Relaxed structures: In0.1875Ga0.8125As/GaAs0.9375P0.0625 on GaAs(001)

Each layer is strained to the substrate's lattice, and an alloy is one quasirandom cell.

A superlattice of the two layers (As47Ga44In4P), relaxed in r2SCAN:
96
Lattice="7.9917 0 0 0 7.9917 0 0 0 34.3046" pbc="T T T"
Ga 3.996 0.001 0.72
Ga 0 3.991 0.747
Ga 3.996 3.996 0.718
In 0 0.01 0.758
As 2.114 0.002 2.245
As 5.878 0.002 2.245
As 2.022 3.994 2.161
As 5.969 3.994 2.161
Ga 2.056 2.016 3.617
Ga 5.935 2.016 3.617
Ga 2.055 5.976 3.613
Ga 5.937 5.976 3.613
As 0 1.999 4.917
As 0 5.992 4.915
As 3.996 2.011 5.13
As 3.996 5.981 5.126
In 0 -0.001 6.547
Ga 3.996 -0.001 6.563
In 0 3.996 6.551
Ga 3.996 3.997 6.559
As 2.089 -0.001 8.088
As 5.903 -0.001 8.088
As 2.103 3.996 8.069
As 5.889 3.996 8.069
Ga 2.054 2.011 9.487
Ga 5.938 2.011 9.487
Ga 2.053 5.981 9.488
Ga 5.938 5.981 9.488
As 0 2.085 10.814
As 0 5.906 10.815
As 3.996 1.995 10.98
As 3.996 5.996 10.98
In 0 0 12.343
Ga 0 3.995 12.33
Ga 3.996 -0.001 12.403
Ga 3.996 3.996 12.391
As 1.984 3.996 13.789
As 6.007 3.996 13.789
As 2.075 0 13.884
As 5.917 0 13.884
Ga 2.008 2.019 15.247
Ga 5.984 2.019 15.247
Ga 2.007 5.972 15.246
Ga 5.985 5.972 15.246
As 0 2.001 16.649
As 0 5.989 16.65
As 3.996 2.022 16.672
As 3.996 5.969 16.674
Ga 0 0 18.062
Ga 3.996 0.001 18.062
Ga 0 3.995 18.069
Ga 3.996 3.994 18.105
As 1.996 0.002 19.48
As 5.995 0.002 19.48
As 1.988 3.993 19.497
As 6.003 3.993 19.497
Ga 1.991 1.995 20.907
Ga 6 1.995 20.907
Ga 1.995 5.996 20.898
Ga 5.996 5.996 20.898
As 0 1.996 22.334
As 3.996 1.997 22.31
As 0 5.996 22.313
As 3.996 5.994 22.307
Ga 0 4.007 23.739
Ga 3.996 3.996 23.721
Ga 0 7.98 23.738
Ga 3.996 7.991 23.721
As 2.007 4.005 25.145
As 5.985 4.006 25.145
As 2.005 7.982 25.14
As 5.986 7.982 25.14
Ga 1.999 1.994 26.537
Ga 5.993 1.994 26.537
Ga 2.043 5.997 26.576
Ga 5.949 5.997 26.576
As 0 1.995 27.95
As 3.996 1.988 27.942
As 0 5.997 27.948
P 3.996 6.003 27.939
Ga 3.996 4.043 29.285
Ga 3.996 7.944 29.328
Ga 0 3.999 29.356
Ga 0 7.989 29.366
As 2.026 4.007 30.728
As 5.966 4.007 30.728
As 2.006 7.983 30.767
As 5.986 7.983 30.767
Ga 2.025 2.017 32.151
Ga 5.967 2.017 32.151
Ga 2.011 5.977 32.172
Ga 5.981 5.977 32.172
As 0 2.09 33.523
As 3.996 1.999 33.604
As 0 5.907 33.551
As 3.996 5.994 33.608
